Relaxed structures: amorphous Si57La30Mg13 oxynitride with 55% N

A learned potential made each cell by melting and quenching, and DFT then relaxed it at 0 K.

A cell of the glass, with its volume free (La13Mg5N31O26Si24), relaxed in r2SCAN+rVV10:
99
Lattice="10.9927 0 0 0 10.9927 0 0 0 10.9927" pbc="T T T"
N 4.344 6.643 0.187
N 10.736 10.485 0.248
O 3.029 4.009 0.344
Mg 3.545 8.546 0.554
Si 1.406 10.251 0.659
La 7.451 2.369 0.823
La 10.528 6.96 0.799
N 4.351 1.312 0.859
Si 3.336 5.569 1.061
O 8.654 8.645 1.219
Si 9.209 10.2 1.172
N 1.69 8.776 1.432
La 0.864 3.422 1.503
O 1.664 0.627 1.607
O 4.802 9.591 1.728
N 1.937 6.106 1.833
O 9.358 3.484 1.918
La 6.389 5.872 1.938
Si 4.933 0.209 2.145
O 4.229 4.913 2.332
O 8.761 6.138 2.524
N 6.457 0.754 2.565
Si 1.597 7.644 2.715
N 6.655 3.668 2.784
N 9.13 10.669 2.768
Si 9.406 4.727 2.976
Si 2.15 0.678 3.173
O 0.007 7.578 3.173
O 0.007 4.752 3.307
N 3.786 0.269 3.513
Si 7.777 0.32 3.549
O 1.938 2.277 3.504
Mg 4.073 8.983 3.628
Mg 3.46 6.026 3.723
La 4.573 2.905 3.779
O 5.226 7.036 3.923
La 9.005 8.467 3.906
O 1.192 10.688 4.027
O 8.407 1.791 4.131
N 2.513 7.735 4.124
Si 7.47 3.192 4.187
O 8.704 4.283 4.401
La 10.829 2.765 4.866
N 7.495 10.318 4.905
O 3.536 4.667 5.091
N 6.373 2.827 5.395
Si 5.371 7.489 5.483
O 10.675 9.068 5.604
Si 0.639 10.459 5.584
Mg 3.706 10.91 5.644
N 4.895 9.139 5.69
La 0.834 6.698 5.78
N 7.035 7.74 5.861
N 10.746 0.818 6.025
Si 6.601 9.505 6.081
O 0.663 4.395 6.23
O 4.697 6.456 6.603
La 8.507 0.968 6.701
O 9.319 3.19 6.721
Si 3.809 5.002 6.657
N 9.326 6.279 6.73
N 1.95 10.419 6.677
Si 6.356 3.295 7.027
Si 7.63 6.574 6.978
O 2.36 2.541 7.097
N 7.189 4.841 7.094
N 4.492 0.831 7.211
Si 8.94 4.639 7.295
N 4.717 3.73 7.456
Si 1.498 3.985 7.59
N 6.931 10.167 7.624
N 2.562 5.298 7.717
Mg 0.813 1.227 7.754
Si 3.823 2.248 7.837
O 1.226 7.886 7.818
La 3.12 9.089 8.002
N 6.783 2.016 8.146
La 10.252 8.791 8.101
Si 5.887 0.504 8.179
N 7.202 7.045 8.583
O 10.187 0.317 8.693
N 0.575 3.183 8.728
N 9.1 4.689 9.025
La 5.422 5.494 9.302
N 3.624 2.009 9.548
Si 8.438 6.248 9.575
N 5.277 10.691 9.623
Si 10.365 3.762 9.709
N 9.525 7.51 9.812
La 7.057 9.118 10.113
Si 9.832 0.619 10.241
Si 3.917 0.435 10.325
N 2.646 10.27 10.408
O 9.89 2.286 10.522
N 8.336 0.096 10.911
O 5.557 3.657 10.88
O 10.891 4.727 10.932
O 7.468 5.846 10.864
Si 4.163 2.822 10.955

A cell of the glass, with its volume free (La13Mg6N33O26Si25), relaxed in r2SCAN+rVV10:
103
Lattice="11.1435 0 0 0 11.1435 0 0 0 11.1435" pbc="T T T"
Si 10.755 2.987 0.033
N 10.027 4.51 0.011
O 6.592 6.56 0.143
La 1.332 5.714 0.409
Si 1.809 10.309 0.528
Si 1.974 2.4 0.706
N 10.489 7.277 0.738
N 2.983 9.009 0.653
O 7.248 10.37 0.72
N 2.495 0.726 0.846
Si 10.204 8.89 1.022
N 2.963 3.609 1.308
N 7.542 2.821 1.402
La 5.53 8.178 1.365
N 0.331 10.049 1.353
Si 5.931 2.256 1.51
N 0.418 2.529 1.504
La 8.574 5.813 1.725
Mg 10.773 0.652 2.114
O 9.052 9.143 2.174
N 5.321 0.819 2.259
Si 7.965 10.394 2.265
O 5.331 3.475 2.503
O 1.821 6.519 2.565
N 8.81 0.669 2.735
Si 8.395 2.39 2.743
Mg 3.333 0.802 2.8
Si 3.723 3.666 2.807
O 6.325 6.31 2.811
N 9.659 3.532 3.026
Si 0.154 3.13 3.121
N 6.67 9.685 3.107
O 4.319 7.683 3.391
La 2.175 8.634 3.461
Si 5.549 10.901 3.559
N 3.783 5.092 3.763
O 0.354 1.581 3.862
O 3.422 2.408 3.88
N 1.221 4.152 3.858
Si 2.096 5.553 3.894
Si 5.057 6.274 3.876
N 3.898 10.344 4.065
O 7.656 2.659 4.247
O 8.866 6.178 4.611
Mg 8.858 4.215 4.762
N 5.941 0.236 5.181
N 1.872 6.672 5.206
La 9.561 1.211 5.299
La 5.527 2.655 5.279
La 6.746 8.566 5.259
N 5.669 6.458 5.444
N 11.016 8.656 5.602
La 1.765 2.314 5.81
Si 0.38 7.106 5.768
Si 4.405 10.67 5.762
O 10.406 3.525 5.854
O 8.682 10.274 5.908
Si 8.876 6.323 6.251
N 3.359 0.608 6.511
Si 9.651 9.11 6.551
N 7.764 4.965 6.713
N 10.593 6.054 6.741
O 4.95 4.312 6.815
Si 6.043 5.513 6.781
O 0.074 1.075 6.909
N 8.518 7.841 6.865
N 5.104 9.505 6.924
O 8.073 2.235 7.004
Si 10.952 4.377 7.149
La 6.992 0.191 7.566
O 5.408 1.843 7.628
N 1.418 4.117 7.574
Si 8.218 3.633 7.816
La 3.2 6.205 7.838
Si 4.014 1.071 8.026
O 10.148 9.7 8.01
O 5.756 6.271 8.217
N 9.843 3.978 8.359
O 2.853 2.081 8.593
Si 5.022 9.507 8.664
La 11.008 0.518 8.992
Si 2.159 3.526 9.02
O 3.946 8.364 9.241
N 4.473 11.024 9.161
La 10.497 7.712 9.273
N 7.617 3.778 9.426
Mg 7.014 7.147 9.407
N 6.62 9.19 9.437
O 8.755 6.263 9.543
O 8.097 0.334 9.606
N 3.185 4.73 9.575
N 1.644 7.238 9.658
Si 9.083 4.675 9.751
O 1.565 9.992 9.989
Si 2.554 8.553 10.151
N 1.167 2.912 10.335
Si 7.789 10.066 10.346
La 5.348 4.386 10.446
Mg 7.751 2.059 10.631
O 9.841 1.747 10.716
O 9.314 9.412 10.702
N 5.526 2.203 11.017
Mg 4.447 0.57 11.069

A cell of the glass, with its volume free (La13Mg5N31O26Si24), relaxed in r2SCAN+rVV10:
99
Lattice="10.9339 0 0 0 10.9339 0 0 0 10.9339" pbc="T T T"
O 3.575 6.72 0.144
Si 2.28 7.705 0.347
O 1.714 4.034 0.67
O 0.925 6.682 0.748
N 7.153 4.555 0.941
O 2.125 1.464 0.982
O 10.17 0.706 1.069
O 5.467 10.135 1.098
Si 8.858 10.625 1.089
Mg 3.572 4.914 1.254
O 9.406 9.105 1.419
O 5.756 1.76 1.506
La 10.02 4.591 1.611
Si 1.999 2.907 1.848
O 6.722 7.28 1.884
N 2.178 8.399 1.962
La 1.057 10.583 2.037
Si 6.101 0.308 2.156
Si 6.83 5.672 2.172
N 7.863 0.297 2.382
Si 1.417 6.85 2.413
O 3.421 3.258 2.498
La 4.79 8.429 2.624
O 5.335 5.121 2.674
N 0.666 3.13 2.825
Mg 5.288 3.087 2.805
O 2.741 5.98 2.775
N 8.166 5.57 3.238
O 7.936 2.878 3.427
N 0.1 6.497 3.383
Si 8.421 1.32 3.703
N 5.472 10.708 3.691
La 8.42 7.993 3.777
O 10.236 9.629 3.846
N 10.058 1.422 4.183
Si 0.062 2.879 4.337
Si 8.097 4.309 4.344
N 1.505 10.795 4.446
O 6.041 7.578 4.452
O 5.432 2.208 4.634
La 4.249 5.935 4.589
Si 10.776 10.895 4.707
N 9.859 4.2 4.797
Si 10.724 5.766 4.937
O 3.512 8.171 4.853
Si 5.987 0.676 5.041
N 7.724 0.802 5.203
La 1.346 8.426 5.262
N 6.724 4.444 5.376
N 1.106 2.71 5.739
N 3.784 3.901 5.702
Si 5.438 3.396 5.826
N 1.352 5.516 5.79
N 9.98 7.032 5.809
O 7.752 9.161 5.882
La 2.864 0.875 6.001
Si 2.163 3.992 6.092
La 5.391 8.75 6.295
Si 8.418 10.549 6.299
N 10.186 10.647 6.311
N 5.278 0.329 6.556
La 9.858 2.316 7.229
N 2.05 9.886 7.319
N 5.733 2.999 7.405
Mg 7.096 4.704 7.429
Si 1.448 5.871 7.543
Si 9.925 7.312 7.483
O 8.95 4.405 7.745
O 6.031 6.764 7.661
Si 0.34 10.351 7.694
O 8.115 0.167 7.809
O 2.185 4.362 7.83
N 2.559 7.101 7.831
Si 5.293 1.483 7.932
N 0.062 8.635 8.101
N 10.898 6.025 8.341
O 3.673 1.34 8.437
N 8.559 7.64 8.367
Si 1.83 8.53 8.409
N 0.285 0.784 8.642
Si 6.948 7.682 8.748
N 6.256 9.254 8.884
Si 9.888 4.763 9.067
La 4.437 5.517 9.103
Si 7.244 10.677 9.193
O 6.737 4.429 9.349
N 6.084 1.009 9.387
N 10.477 3.236 9.523
La 1.918 2.625 9.704
La 4.283 10.413 10.018
Mg 9.955 1.248 10.135
N 2.087 8.86 10.078
O 6.702 6.826 10.155
N 9.171 5.607 10.381
La 9.905 7.993 10.378
N 8.427 10.657 10.39
O 4.221 3.85 10.514
Si 7.485 5.363 10.456
Mg 6.005 2.907 10.707

A cell of the glass, with its volume free (La12Mg6N32O26Si25), relaxed in r2SCAN+rVV10:
101
Lattice="10.9368 0 0 0 10.9368 0 0 0 10.9368" pbc="T T T"
Si 9.155 0.317 0.111
La 5.146 6.212 0.276
Mg 9.865 8.207 0.306
N 1.453 1.816 0.397
Si 3.065 2.548 0.379
O 0.769 4.684 0.458
N 2.689 6.621 0.452
O 7.651 6.312 0.637
N 6.177 3.49 0.839
O 0.722 8.63 0.828
Si 2.114 7.932 1.325
O 3.334 9.083 1.284
La 5.616 0.922 1.364
N 10.046 0.403 1.564
N 9.412 5.035 1.572
Si 0.529 1.386 1.86
Si 0.084 4.453 1.912
Mg 7.554 9.026 1.911
N 3.696 2.797 1.957
O 6.051 7.779 2.042
Si 5.177 3.75 2.225
Si 8.391 6.326 2.232
N 9.138 7.829 2.298
La 8.527 2.461 2.372
N 10.785 2.873 2.396
N 4.777 5.381 2.539
N 1.663 0.687 2.914
O 1.885 7.786 2.973
O 0.758 5.286 3.13
O 7.343 10.587 3.116
Si 5.779 6.638 3.188
Si 2.986 1.783 3.25
La 10.71 9.2 3.267
N 4.346 0.755 3.491
N 6.156 3.119 3.486
N 7.307 5.826 3.505
La 3.297 9.699 3.637
La 2.913 5.605 4.126
N 2.624 2.983 4.438
Si 6.949 4.314 4.442
N 4.895 7.297 4.427
Si 7.66 10.534 4.733
Mg 5.259 1.858 4.884
N 8.461 3.755 4.958
O 9.268 10.851 5.015
La 10.429 4.913 5.125
O 10.568 7.41 5.12
O 6.941 0.902 5.472
Si 5.631 8.342 5.496
N 7.271 9.03 5.478
O 10.895 2.177 5.63
O 4.577 9.568 5.584
Mg 8.844 1.939 5.703
Si 1.59 2.5 5.672
O 5.976 4.541 5.774
O 1.308 9.345 5.834
O 2.09 0.919 6.117
Si 0.775 7.808 6.167
N 2.163 6.809 6.297
Mg 3.204 8.939 6.78
N 1.719 3.689 6.89
La 10.787 0.113 7.052
O 4.278 1.917 7.064
N 5.954 7.667 7.051
Si 7.538 8.382 7.106
Si 3.043 0.874 7.46
La 7.439 5.026 7.524
N 8.6 7.185 7.532
O 8.801 1.528 7.591
N 10.22 5.089 7.653
O 3.9 10.487 7.781
N 0.427 7.76 7.938
La 6.361 0.836 7.991
Si 2.032 6.897 8.046
Si 0.706 4.274 8.104
La 3.917 3.976 8.155
O 7.597 9.615 8.235
Si 10.019 6.691 8.269
Si 5.104 7.39 8.489
N 3.423 7.772 8.504
N 1.842 0.84 8.654
O 5.318 5.749 8.738
N 1.72 5.455 8.933
O 6.237 2.967 8.989
O 0.258 3.003 9.129
Mg 9.288 2.496 9.19
O 10.353 0.68 9.792
Si 0.873 1.558 9.791
N 5.902 8.11 9.806
N 8.286 4.225 9.855
Si 6.954 9.454 9.863
O 9.771 6.562 9.998
La 3.62 9.925 10.07
N 5.914 10.753 10.107
Si 7.08 3.104 10.428
N 3.241 3.993 10.45
Si 2.098 5.25 10.643
O 3.965 1.351 10.673
N 8.096 1.703 10.854
Si 8.859 5.41 10.87
N 8.377 9.678 10.882

A cell of the glass, with its volume free (La13Mg6N31O25Si23), relaxed in r2SCAN+rVV10:
98
Lattice="10.9939 0 0 0 10.9939 0 0 0 10.9939" pbc="T T T"
O 1.995 9.115 0.042
La 10.492 5.257 0.108
Si 7.575 0.686 0.244
O 6.659 10.352 0.265
Si 4.631 4.288 0.463
Si 0.367 8.993 0.503
N 6.342 4.622 0.56
O 0.313 7.374 0.609
Si 6.607 8.782 0.781
O 8.977 0.472 0.971
O 6.69 1.797 1
La 2.704 7.084 1.243
N 8.141 8.404 1.401
O 4.199 0.137 1.49
Mg 1.958 2.983 1.674
O 0.32 1.745 1.846
O 8.731 5.519 1.778
O 10.99 9.779 1.854
O 4.102 3.994 2.003
N 0.968 4.771 1.992
Si 7.094 4.9 2.063
N 5.447 8.696 2.092
Si 8.362 7.101 2.409
Mg 9.067 10.063 2.36
Si 4.364 9.947 2.593
La 5.314 1.824 2.881
N 6.83 6.407 2.901
N 2.866 9.275 2.944
La 9.596 2.676 3.066
N 7.086 3.62 3.168
La 1.27 0.16 3.297
O 2.73 2.087 3.285
Si 5.621 7.518 3.37
O 9.479 7.651 3.514
Si 1.168 5.331 3.566
N 4.061 6.873 3.613
N 1.407 7.112 3.633
N 8.875 0.568 3.751
Mg 4.325 4.905 3.879
O 4.994 10.72 3.903
Si 2.836 8.017 4.07
Si 10.853 7.379 4.419
N 2.392 4.572 4.54
Si 2.184 2.872 4.66
N 10.808 5.64 4.671
N 0.503 2.445 4.771
O 6.167 8.008 4.83
Si 7.169 3.534 4.898
Si 8.102 0.718 5.228
N 8.766 3.743 5.426
O 5.975 4.618 5.417
N 6.818 1.916 5.453
N 0.041 8.525 5.67
N 2.821 8.527 5.717
O 3.245 2.382 5.774
Si 9.763 5.003 5.832
N 1.289 0.133 5.898
Si 0.096 1.424 6.039
Mg 6.816 6.539 6.002
O 7.593 10.332 5.961
La 5.271 9.81 6.106
O 9.483 1.001 6.31
Si 1.432 9.407 6.285
La 2.189 6.152 6.53
N 8.841 6.304 6.536
La 9.02 8.89 7.112
La 4.775 3.052 7.269
N 10.693 4.683 7.405
Si 1.807 0.562 7.645
N 0.574 1.881 7.654
N 6.762 7.867 7.679
N 4.117 5.384 7.828
La 8.653 2.756 7.959
Si 9.636 6.017 8.04
N 1.647 9.846 7.979
N 3.085 1.259 8.538
Si 0.507 3.462 8.477
O 6.691 3.61 8.522
O 10.406 7.365 8.478
N 5.345 10.215 8.472
Si 6.086 8.81 8.877
N 2.096 3.901 9.041
O 1.977 6.613 8.978
Si 3.071 5.398 9.195
Mg 0.995 8.334 9.156
O 8.726 5.496 9.273
La 6.271 5.866 9.293
Si 2.937 2.513 9.725
O 7.854 1.328 9.759
N 10.432 3.214 9.769
O 10.637 9.594 10.182
La 3.831 10.584 10.201
Mg 6.492 2.83 10.338
N 4.461 2.976 10.307
N 5.935 8.072 10.379
La 10.829 1.024 10.675
N 3.808 5.591 10.721
O 2.122 1.861 10.978

A cell of the glass, with its volume free (La13Mg5N31O26Si24), relaxed in r2SCAN+rVV10:
99
Lattice="10.9505 0 0 0 10.9505 0 0 0 10.9505" pbc="T T T"
Si 5.332 6.95 0.131
Si 8.914 9.764 0.068
O 2.265 2.721 0.27
N 8.845 0.454 0.365
N 9.558 6.653 0.355
Si 10.701 5.426 0.682
La 10.829 2.27 0.753
N 6.198 5.733 1.009
O 5.3 8.317 1.009
Si 6.197 2.237 1.155
N 4.841 3.319 1.287
O 5.648 0.643 1.44
Si 2.752 6.637 1.393
O 8.651 9.039 1.519
N 1.122 6.121 1.552
La 0.384 8.814 1.799
La 3.409 1.414 2.036
O 2.64 8.179 2.042
O 1.235 0.18 2.113
N 10.035 4.715 2.128
Si 5.093 4.835 2.086
N 7.412 2.623 2.32
N 3.808 5.867 2.406
La 8.064 6.98 2.506
Si 0.211 5.688 3.011
La 7.672 10.701 3.07
N 10.772 2.123 3.282
Mg 9.179 3.287 3.26
Si 0.266 0.532 3.438
O 10.498 7.109 3.524
N 10.094 10.229 3.557
N 5.676 4.557 3.724
La 4.334 7.969 3.674
Si 6.649 3.055 3.818
N 6.77 8.529 3.807
O 2.905 2.44 4.014
N 5.55 1.861 4.227
O 0.925 4.892 4.236
Mg 1.14 2.965 4.544
O 1.268 0.335 4.84
N 7.971 3.488 4.865
Si 4.144 2.15 5.045
Si 4.853 4.81 5.209
O 4.028 6.184 5.409
O 2.103 8.288 5.397
La 10.761 9.356 5.604
Mg 6.553 8.834 5.756
N 3.787 0.815 6.047
N 3.98 3.563 6.148
La 1.547 6.109 6.125
N 6.631 0.002 6.201
Si 7.681 4.431 6.2
N 4.522 9.087 6.248
Si 2.07 0.683 6.295
O 6.118 4.979 6.291
O 8.423 5.893 6.284
N 1.461 2.301 6.647
O 10.538 7.344 6.626
Si 4.991 10.667 6.68
Si 2.87 8.885 6.77
O 9.389 10.916 6.831
N 1.829 10.231 7.255
Si 7.857 10.678 7.304
Si 9.589 6.267 7.364
Si 2.686 3.261 7.46
O 7.88 3.638 7.625
O 7.546 8.979 7.583
La 10.081 2.397 7.736
N 10.533 4.899 7.703
La 4.653 6.133 7.952
N 2.86 7.662 7.956
La 5.728 2.329 8.106
N 2.245 4.771 8.167
O 5.04 10.899 8.315
O 7.829 0.718 8.638
N 3.378 2.416 8.774
N 8.904 7.036 8.773
Si 0.733 5.107 8.994
Si 7.522 8.061 8.998
O 5.419 4.405 9.245
Mg 1.035 10.155 9.258
O 0.895 1.186 9.547
N 0.768 6.815 9.473
N 6.144 7.229 9.522
Si 2.346 7.557 9.574
Si 2.429 1.67 9.938
O 9.158 2.627 9.863
Si 10.179 7.479 9.955
La 7.638 4.75 10.121
O 7.628 9.285 10.086
Si 8.103 1.403 10.162
O 2.267 9.005 10.26
N 10.331 9.167 10.256
Mg 3.82 3.96 10.439
N 0.167 4.348 10.402
N 6.652 2.187 10.455
La 4.994 10.086 10.473
O 3.218 0.476 10.7
N 3.496 6.578 10.662
